Relaxed surfaces of AlSi2Ti3Ru6 (C2/m)

Miller indices refer to the conventional cell with roughly a = 7.3 Å, b = 12.7 Å, c = 7.3 Å, beta = 109.5°. A slab's termination, or an adsorbate's site, needn't be the most stable one. Unless it was free, the lattice is the bulk crystal's, which may come from another functional.

A (010) slab (4 Al, 24 Ru, 8 Si and 12 Ti atoms), relaxed in r2SCAN with the first 16 atoms held:
48
Lattice="7.3388 0 0 2.4466 6.9194 0 0 0 25.3113" pbc="T T F"
Al 0 0 11.587
Ru 4.865 0.876 11.59
Ti 2.443 1.729 11.583
Ru 7.321 2.614 11.606
Si 4.893 3.46 11.585
Ru 2.464 4.305 11.606
Ti 7.342 5.19 11.583
Ru 4.92 6.043 11.59
Si 3.669 0 13.705
Ru 1.251 0.881 13.705
Ti 6.115 1.726 13.705
Ru 3.679 2.596 13.705
Si 1.223 3.46 13.705
Ru 6.106 4.324 13.705
Ti 3.67 5.193 13.705
Ru 8.534 6.039 13.705
Si 0 0 7.41
Ru 4.932 0.898 7.435
Ti 2.443 1.733 7.354
Ru 7.251 2.535 7.4
Si 4.893 3.46 7.406
Ru 2.535 4.384 7.4
Ti 7.342 5.187 7.354
Ru 4.853 6.021 7.435
Si 3.669 0 9.447
Ru 1.257 0.861 9.438
Al 1.223 3.46 9.444
Ru 8.528 6.058 9.438
Ti 6.121 1.735 9.483
Ru 3.676 2.574 9.452
Ru 6.109 4.346 9.452
Ti 3.664 5.185 9.483
Al 0 0 15.839
Ru 4.881 0.884 15.816
Ti 2.439 1.733 15.823
Ru 7.312 2.605 15.827
Si 4.893 3.46 15.842
Ru 2.474 4.314 15.827
Ti 7.347 5.187 15.823
Ru 4.904 6.035 15.816
Si 3.669 0 17.879
Ru 1.325 0.868 17.892
Ti 6.108 1.723 17.908
Ru 3.668 2.533 17.859
Ru 6.118 4.386 17.859
Ti 3.678 5.197 17.908
Ru 8.46 6.051 17.892
Al 1.223 3.46 18

A (010) slab (4 Al, 24 Ru, 8 Si and 12 Ti atoms), relaxed in r2SCAN:
48
Lattice="7.3388 0 0 2.4466 6.9194 0 0 0 25.2976" pbc="T T F"
Al 1.223 3.46 7.298
Si 3.669 0 7.427
Ti 6.11 1.726 7.388
Ru 3.661 2.523 7.446
Ru 6.125 4.396 7.446
Ti 3.676 5.194 7.388
Ru 1.295 0.85 7.451
Ru 8.491 6.069 7.451
Si 0 0 9.459
Ru 4.899 0.874 9.481
Ti 2.445 1.733 9.481
Ru 7.301 2.571 9.45
Si 4.893 3.46 9.456
Ru 2.484 4.348 9.45
Ti 7.341 5.186 9.481
Ru 4.886 6.045 9.481
Si 3.669 0 11.618
Ru 1.24 0.846 11.567
Ti 6.123 1.732 11.596
Ru 3.696 2.584 11.584
Al 1.223 3.46 11.599
Ru 6.09 4.336 11.584
Ti 3.662 5.187 11.596
Ru 8.546 6.074 11.567
Al 0 0 13.698
Ru 4.866 0.876 13.714
Ti 2.439 1.727 13.702
Ru 7.322 2.614 13.73
Si 4.893 3.46 13.679
Ru 2.463 4.306 13.73
Ti 7.346 5.192 13.702
Ru 4.919 6.044 13.714
Si 3.669 0 15.841
Ru 1.261 0.889 15.848
Ti 6.117 1.726 15.817
Ru 3.663 2.586 15.817
Si 1.223 3.46 15.838
Ru 6.123 4.334 15.817
Ti 3.668 5.193 15.817
Ru 8.524 6.031 15.848
Ru 7.267 2.61 17.846
Ru 2.518 4.31 17.846
Ru 4.901 0.936 17.851
Ti 2.453 1.734 17.909
Si 4.893 3.46 17.871
Ti 7.333 5.185 17.909
Ru 4.884 5.983 17.851
Al 0 0 17.999

A (101) slab (10 Al, 60 Ru, 20 Si and 30 Ti atoms), relaxed in r2SCAN:
120
Lattice="11.9846 0 0 0 12.7098 0 0 0 23.2266" pbc="T T F"
Al 5.998 2.126 7.311
Al 5.998 10.584 7.311
Ti 2.965 2.127 7.397
Ti 9.021 2.121 7.396
Si 11.977 2.124 7.436
Ru 1.385 4.239 7.433
Ru 4.573 4.291 7.424
Ti 2.978 6.355 7.392
Si 6.01 6.355 7.447
Ti 9.009 6.355 7.389
Si 11.97 6.355 7.428
Ru 4.573 8.419 7.424
Ru 1.385 8.471 7.433
Ti 2.965 10.582 7.397
Ti 9.021 10.588 7.396
Si 11.977 10.586 7.436
Ru 1.416 0 7.475
Ru 4.499 0 7.457
Ru 7.485 0 7.463
Ru 10.57 0 7.484
Ru 10.552 4.241 7.486
Ru 7.461 4.282 7.479
Ru 7.461 8.428 7.479
Ru 10.552 8.469 7.486
Ti 0.002 0 9.519
Si 2.997 0 9.475
Ti 5.992 0 9.464
Si 8.988 0 9.48
Ru 1.517 2.103 9.477
Ru 4.487 2.103 9.497
Ru 7.518 2.119 9.495
Ru 10.45 2.12 9.476
Ti 0.01 4.239 9.511
Al 2.999 4.238 9.475
Ti 5.983 4.229 9.487
Si 8.986 4.236 9.483
Ru 1.488 6.355 9.492
Ru 4.507 6.355 9.507
Ru 7.517 6.355 9.504
Ru 10.459 6.355 9.489
Ti 0.01 8.47 9.511
Al 2.999 8.472 9.475
Ti 5.983 8.481 9.487
Si 8.986 8.474 9.483
Ru 1.517 10.607 9.477
Ru 4.487 10.607 9.497
Ru 7.518 10.591 9.495
Ru 10.45 10.59 9.476
Ru 1.544 0 11.617
Ru 4.509 0 11.617
Ru 7.476 0 11.609
Ru 10.441 0 11.61
Al 0 2.118 11.613
Ti 3.012 2.123 11.613
Si 5.992 2.117 11.613
Ti 8.972 2.123 11.614
Ru 4.515 4.235 11.639
Ru 7.47 4.235 11.588
Ru 1.508 4.259 11.64
Ru 10.477 4.259 11.587
Si 0 6.355 11.613
Ti 3.005 6.355 11.611
Si 5.992 6.355 11.613
Ti 8.979 6.355 11.616
Ru 1.508 8.451 11.64
Ru 4.515 8.474 11.639
Ru 7.47 8.474 11.588
Ru 10.477 8.451 11.587
Al 0 10.591 11.613
Ti 3.012 10.587 11.613
Si 5.992 10.593 11.613
Ti 8.972 10.587 11.614
Si 2.997 0 13.747
Ti 11.983 0 13.707
Ru 4.466 2.119 13.732
Ru 7.498 2.103 13.729
Si 2.998 4.236 13.744
Ti 6.001 4.229 13.74
Ti 11.975 4.239 13.716
Ru 1.525 6.355 13.737
Ru 4.467 6.355 13.723
Ru 7.478 6.355 13.72
Ru 10.496 6.355 13.734
Si 2.998 8.474 13.744
Ti 6.001 8.481 13.74
Ti 11.975 8.47 13.716
Ru 4.466 10.591 13.732
Ru 7.498 10.607 13.729
Ti 5.992 0 13.763
Si 8.987 0 13.751
Ru 1.534 2.12 13.75
Ru 10.468 2.103 13.75
Al 8.986 4.238 13.751
Al 8.986 8.472 13.751
Ru 1.534 10.59 13.75
Ru 10.468 10.607 13.75
Ru 1.415 0 15.743
Ru 1.432 4.241 15.741
Ru 4.523 4.282 15.748
Ru 4.523 8.428 15.748
Ru 1.432 8.469 15.741
Ru 4.5 0 15.764
Ru 7.485 0 15.77
Ru 10.569 0 15.752
Si 0.008 2.124 15.79
Ti 2.963 2.121 15.83
Ti 9.02 2.127 15.829
Ru 10.599 4.239 15.794
Ru 7.412 4.291 15.803
Si 0.015 6.355 15.799
Ti 2.976 6.355 15.838
Si 5.975 6.355 15.779
Ti 9.007 6.355 15.835
Ru 7.412 8.419 15.803
Ru 10.599 8.471 15.794
Si 0.008 10.586 15.79
Ti 2.963 10.588 15.83
Ti 9.02 10.582 15.829
Al 5.987 2.126 15.915
Al 5.987 10.584 15.915

A (13-3) slab (10 Al, 60 Ru, 20 Si and 30 Ti atoms), relaxed in r2SCAN:
120
Lattice="12.7111 0 0 -4.2386 11.9839 0 0 0 23.225" pbc="T T F"
Al 4.581 0.506 7.311
Al 1.761 8.478 7.303
Ti 7.441 1.52 7.397
Si 10.247 2.502 7.437
Ru 5.2 3.02 7.43
Ti 0.333 3.487 7.391
Ru 8.224 4.033 7.434
Ti 6.016 5.495 7.398
Si 8.838 6.492 7.431
Ru 3.827 6.909 7.423
Ti -1.09 7.474 7.394
Ru 6.812 8.023 7.43
Ti 4.623 9.486 7.392
Si 7.422 10.487 7.434
Ru 2.47 10.986 7.449
Ti -2.505 11.478 7.396
Ru 9.613 0.028 7.473
Ru 12.285 0.974 7.481
Ru 2.48 2.051 7.482
Si 3.16 4.485 7.454
Ru 10.881 4.971 7.485
Ru 1.103 5.951 7.478
Ru 9.465 8.96 7.486
Ru -0.349 9.992 7.458
Ru 3.148 -0.001 9.494
Ti 10.946 0.5 9.517
Ru 6.014 0.988 9.496
Si 1.058 1.498 9.486
Ru 8.815 1.978 9.476
Ti 3.892 2.492 9.497
Ru -1.02 3.01 9.477
Al 6.703 3.495 9.481
Ru 1.745 3.981 9.513
Ti 9.521 4.491 9.512
Ru 4.577 4.987 9.515
Si -0.351 5.489 9.482
Ru 7.421 5.993 9.495
Ti 2.477 6.498 9.486
Ru -2.453 6.996 9.488
Al 5.293 7.484 9.475
Ru 0.323 7.973 9.484
Ti 8.11 8.481 9.511
Ru 3.179 9.003 9.488
Si -1.764 9.489 9.475
Ru 5.98 9.994 9.472
Ti 1.06 10.487 9.451
Ru -3.852 10.997 9.475
Si 3.882 11.486 9.468
Si 4.59 0.499 11.613
Ru -0.312 1.012 11.612
Ti 7.398 1.496 11.612
Ru 2.48 2 11.622
Al 10.239 2.497 11.613
Ti 0.361 3.502 11.627
Ru 8.102 4.011 11.642
Si 3.177 4.492 11.628
Ru -1.764 5.018 11.586
Ti 5.987 5.487 11.623
Ru 1.078 5.996 11.587
Si 8.826 6.491 11.613
Ru 3.863 6.985 11.638
Ti -1.046 7.494 11.602
Ru 6.706 7.963 11.639
Si 1.764 8.489 11.597
Ru -3.161 8.97 11.583
Ti 4.58 9.479 11.598
Ru -0.331 9.996 11.574
Al 7.413 10.484 11.612
Ru 2.461 10.981 11.603
Ti -2.457 11.485 11.613
Ru 5.253 11.969 11.613
Ru 5.272 2.985 11.651
Ru 3.166 0.009 13.729
Ti 10.944 0.497 13.708
Ru 6.032 0.998 13.731
Ru 8.793 1.985 13.75
Si 6.705 3.492 13.75
Ru 1.763 3.978 13.737
Ti 9.543 4.5 13.714
Ru 4.618 5.008 13.741
Ru 7.394 5.986 13.737
Ti 2.465 6.483 13.739
Ru 10.232 6.988 13.73
Si 5.292 7.492 13.743
Ru 0.364 7.994 13.71
Ti 8.131 8.49 13.713
Ru 3.196 9 13.712
Al -1.761 9.486 13.744
Ru 5.961 9.971 13.748
Ti 1.049 10.489 13.728
Ru -3.874 11.003 13.749
Si 3.883 11.483 13.739
Si 1.059 1.496 13.757
Ti 3.882 2.494 13.774
Ru -1.038 2.987 13.753
Al -0.352 5.497 13.75
Ru 9.606 0.023 15.744
Ru 8.187 4.021 15.739
Ru 3.838 7.03 15.747
Ru 6.771 8.01 15.74
Ru 2.461 10.93 15.743
Ru 12.278 0.969 15.752
Ti 7.447 1.504 15.829
Ru 2.472 1.995 15.776
Si 10.23 2.494 15.791
Ru 5.29 2.989 15.767
Ti 0.318 3.495 15.833
Ru 10.84 4.958 15.795
Ti 6.031 5.507 15.831
Ru 1.114 6.072 15.802
Si 8.814 6.489 15.794
Ti -1.075 7.486 15.827
Si 1.781 8.496 15.771
Ru 9.429 8.948 15.791
Ti 4.609 9.494 15.834
Ru -0.258 9.961 15.795
Si 7.406 10.479 15.788
Ti -2.5 11.461 15.828
Al 4.598 0.492 15.915
Al 3.18 4.503 15.922

A (110) slab (8 Al, 48 Ru, 16 Si and 24 Ti atoms), relaxed in r2SCAN:
96
Lattice="7.3383 0 0 -2.4467 14.4721 0 0 0 26.8544" pbc="T T F"
Si -0.495 13.406 7.597
Ru 2.941 5.349 7.81
Ru 1.766 12.573 7.76
Ti 4.308 11.837 7.95
Ti 5.356 4.589 7.969
Ru 0.687 3.827 8.247
Ru -0.566 11.066 8.234
Si 1.822 10.23 8.441
Si 3.048 2.975 8.462
Ru 5.413 2.249 8.682
Ru 4.223 9.477 8.669
Ti 0.613 1.407 8.825
Ti -0.566 8.554 8.883
Ru 3.063 0.565 9.01
Ru 1.889 7.814 9.08
Al 4.295 6.935 9.339
Al 3.051 14.166 9.313
Ru -0.646 6.049 9.582
Ru -1.845 13.31 9.594
Ti 1.827 5.3 9.928
Ti 0.652 12.504 9.93
Ru 4.278 4.434 10.173
Ru 3.099 11.66 10.169
Si 6.727 3.596 10.387
Si -1.816 10.839 10.398
Ru 1.828 2.799 10.643
Ru 0.611 10.032 10.651
Ti 4.283 1.962 10.912
Ti 3.056 9.19 10.893
Ru 6.737 1.155 11.108
Ru 5.514 8.394 11.121
Al 1.854 0.307 11.375
Al 0.627 7.539 11.381
Ru 3.082 6.708 11.696
Ru 1.864 13.947 11.681
Ti 5.508 5.903 11.893
Ti 4.287 13.136 11.907
Ru 0.608 5.034 12.178
Ru -0.607 12.272 12.172
Si 1.839 11.467 12.448
Si 3.049 4.233 12.454
Ru 5.501 3.418 12.66
Ru 4.286 10.648 12.674
Ti 0.614 2.566 12.917
Ti -0.611 9.805 12.928
Ru 3.082 1.775 13.177
Ru 1.855 9.008 13.179
Si 5.509 0.93 13.422
Si 4.275 8.167 13.433
Ru 0.59 0.089 13.675
Ru -0.637 7.322 13.678
Ti 1.83 6.531 13.937
Ti 0.609 13.764 13.927
Ru 4.282 5.679 14.195
Ru 3.05 12.921 14.181
Si -0.604 4.864 14.4
Si -1.84 12.102 14.407
Ru 1.837 4.062 14.676
Ru 0.605 11.297 14.682
Ti 3.049 10.433 14.947
Ti 4.275 3.194 14.961
Ru 6.701 2.389 15.159
Ru 5.473 9.622 15.173
Al 1.818 1.558 15.474
Al 0.591 8.79 15.479
Ru 4.269 0.703 15.734
Ru 3.046 7.942 15.746
Ti 5.5 7.135 15.942
Ti 4.28 14.379 15.961
Ru 0.617 6.298 16.211
Ru -0.613 13.537 16.204
Si 3.056 5.501 16.467
Si 1.814 12.73 16.457
Ru 5.505 4.663 16.681
Ru 4.237 11.909 16.685
Ti 0.618 3.797 16.926
Ti -0.654 11.065 16.925
Ru 3.091 3.048 17.272
Ru 1.843 10.259 17.261
Al 5.489 2.162 17.515
Al 4.285 9.403 17.542
Ru 0.556 1.282 17.775
Ru -0.618 8.532 17.845
Ti 3.01 0.543 17.971
Ti 1.832 7.69 18.029
Ru 4.37 6.848 18.172
Ru 3.114 14.092 18.185
Si -0.603 6.122 18.392
Si -1.824 13.339 18.413
Ru 1.758 5.27 18.607
Ru 0.564 12.503 18.62
Ti 4.428 4.508 18.885
Ti 3.029 11.732 18.905
Ru -0.496 3.748 19.044
Ru -1.768 10.996 19.095
Si 0.493 10.163 19.258

A (22-1) slab (8 Al, 48 Ru, 16 Si and 24 Ti atoms), relaxed in r2SCAN with the first 36 atoms held:
96
Lattice="7.3383 0 0 1.2233 13.9992 0 0 0 27.1289" pbc="T T F"
Ru 3.047 1.041 11.258
Ti 0.61 1.869 11.409
Ru 5.507 2.754 11.542
Si 3.059 3.58 11.668
Ru 0.614 4.427 11.794
Ti 5.5 5.292 11.93
Ru 3.034 6.122 12.058
Si 0.612 7 12.191
Ru 5.527 7.878 12.324
Ti 3.061 8.707 12.452
Ru 7.948 9.572 12.588
Si 5.502 10.419 12.714
Ru 3.054 11.245 12.84
Ti 7.952 12.131 12.973
Ru 5.515 12.958 13.124
Al 3.058 13.839 13.238
Ru 6.714 0.712 13.393
Ti 4.279 1.548 13.496
Ru 1.832 2.434 13.632
Si 6.727 3.259 13.762
Ru 4.283 4.084 13.891
Ti 1.836 4.971 14.027
Ru 6.739 5.806 14.13
Al 4.281 6.679 14.285
Ru 1.824 7.56 14.399
Ti 6.725 8.387 14.55
Ru 4.284 9.273 14.683
Si 1.836 10.098 14.81
Ru 6.729 10.945 14.935
Ti 4.277 11.811 15.071
Ru 1.811 12.64 15.199
Si 6.727 13.518 15.332
Ru 3.081 0.397 15.466
Ti 0.615 1.226 15.594
Ru 5.501 2.092 15.73
Si 3.055 2.939 15.855
Ru 5.461 3.55 7.544
Si 3.105 4.296 7.682
Ru 0.66 4.946 7.781
Ti 5.47 5.957 7.81
Ru 3.037 6.738 7.931
Al 7.944 7.603 7.955
Ru 5.549 8.6 8.203
Ti 3.071 9.396 8.302
Ru 7.903 10.212 8.474
Si 5.507 11.058 8.582
Ru 3.113 11.942 8.754
Ti 7.958 12.776 8.794
Ru 5.428 13.533 8.96
Si 1.835 0.487 9.142
Ru 6.825 1.397 9.201
Ti 4.27 2.163 9.232
Ru 1.834 3.021 9.397
Si 6.724 3.902 9.617
Ru 4.292 4.756 9.763
Ti 1.829 5.635 9.839
Ru 6.731 6.449 9.976
Al 4.281 7.343 10.099
Ru 1.833 8.215 10.232
Ti 6.728 9.035 10.36
Ru 4.266 9.913 10.495
Si 1.836 10.751 10.603
Ru 6.749 11.588 10.746
Ti 4.298 12.456 10.899
Ru 1.826 13.279 10.982
Al 5.504 0.185 11.108
Ru 0.631 3.768 16.015
Ti 5.495 4.657 16.103
Ru 3.042 5.465 16.271
Al 0.606 6.348 16.396
Ru 5.509 7.237 16.539
Ti 3.051 8.054 16.613
Ru 7.934 8.926 16.772
Si 5.502 9.764 16.913
Ru 3.068 10.602 17.026
Ti 7.936 11.473 17.149
Ru 5.505 12.32 17.275
Al 3.058 13.182 17.392
Ru 6.693 0.102 17.596
Ti 4.265 0.943 17.771
Ru 1.782 1.781 17.842
Si 6.708 2.654 17.88
Ru 4.297 3.528 18.004
Ti 1.822 4.35 18.24
Ru 6.631 5.137 18.281
Si 4.268 6.042 18.423
Ru 1.909 6.956 18.558
Ti 6.716 7.726 18.73
Ru 4.231 8.56 18.767
Si 1.833 9.446 18.92
Ru 6.779 10.285 19.033
Ti 4.267 11.132 19.195
Ru 1.775 11.988 19.308
Al 6.707 12.797 19.544
Ti 0.652 0.481 19.62
Ru 4.275 13.647 19.568

A (11-2) slab (6 Al, 36 Ru, 12 Si and 18 Ti atoms), relaxed in r2SCAN with the first 28 atoms held:
72
Lattice="7.3383 0 0 -1.2215 12.6523 0 0 0 24.9742" pbc="T T F"
Ti 3.061 5.615 10.534
Ru 3.068 0.62 10.673
Si 1.835 8.336 10.826
Ru 1.824 3.4 10.978
Ti 0.609 11.057 11.117
Ru 0.61 6.091 11.269
Al 0.611 1.123 11.405
Ru -0.609 8.79 11.526
Ti 6.725 3.84 11.695
Ru 5.481 11.515 11.821
Si 5.502 6.563 11.984
Ru 5.491 1.59 12.158
Ti 4.283 9.281 12.278
Ru 4.284 4.332 12.444
Si 3.058 12.002 12.563
Ru 3.054 7.019 12.683
Ti 3.055 2.07 12.849
Ru 1.847 9.761 12.969
Si 1.836 4.788 13.143
Ru 0.636 12.488 13.306
Ti 0.613 7.512 13.432
Ru 0.609 2.561 13.601
Al -0.611 10.228 13.722
Ru 6.729 5.26 13.858
Ti 6.73 0.294 14.01
Ru 5.515 7.951 14.149
Si 5.503 3.015 14.301
Ru 4.27 10.731 14.454
Si 6.585 0.901 7.598
Ti 5.383 3.676 7.718
Ru 5.522 8.952 7.759
Al 4.294 6.562 7.911
Ru 4.231 11.407 7.976
Ru 4.324 1.435 8.137
Ti 2.985 9.152 8.29
Ru 3.091 4.286 8.412
Si 1.862 11.873 8.579
Ti 1.862 1.974 8.767
Ru 1.871 6.871 8.756
Ru 0.591 9.701 9.016
Ru -0.573 12.335 9.122
Si 0.655 4.697 9.163
Ti -0.603 7.386 9.299
Ru 6.761 2.484 9.453
Ru 5.559 5.163 9.758
Si 5.483 10.165 9.76
Ti 5.503 0.176 9.986
Ru 4.281 7.895 10.129
Al 4.272 2.902 10.259
Ru 3.042 10.559 10.417
Ti 4.27 5.707 14.592
Ru 4.29 0.786 14.708
Al 3.066 8.454 14.868
Ru 3.056 3.448 14.993
Ti 1.8 11.154 15.171
Si 1.847 1.198 15.374
Ru 1.794 6.19 15.352
Ru 0.589 8.858 15.672
Ti 0.585 3.99 15.835
Ru -0.658 11.709 15.921
Si -0.643 6.666 15.974
Ru 6.739 1.666 16.127
Ti 5.457 9.397 16.329
Ru 5.468 4.494 16.379
Si 4.32 12.177 16.508
Ru 4.253 7.08 16.713
Ti 4.278 2.134 16.852
Ru 3.064 9.988 16.966
Ru 1.978 12.568 17.129
Al 3.039 4.782 17.198
Ti 1.956 7.649 17.343
Ru 1.767 2.47 17.352
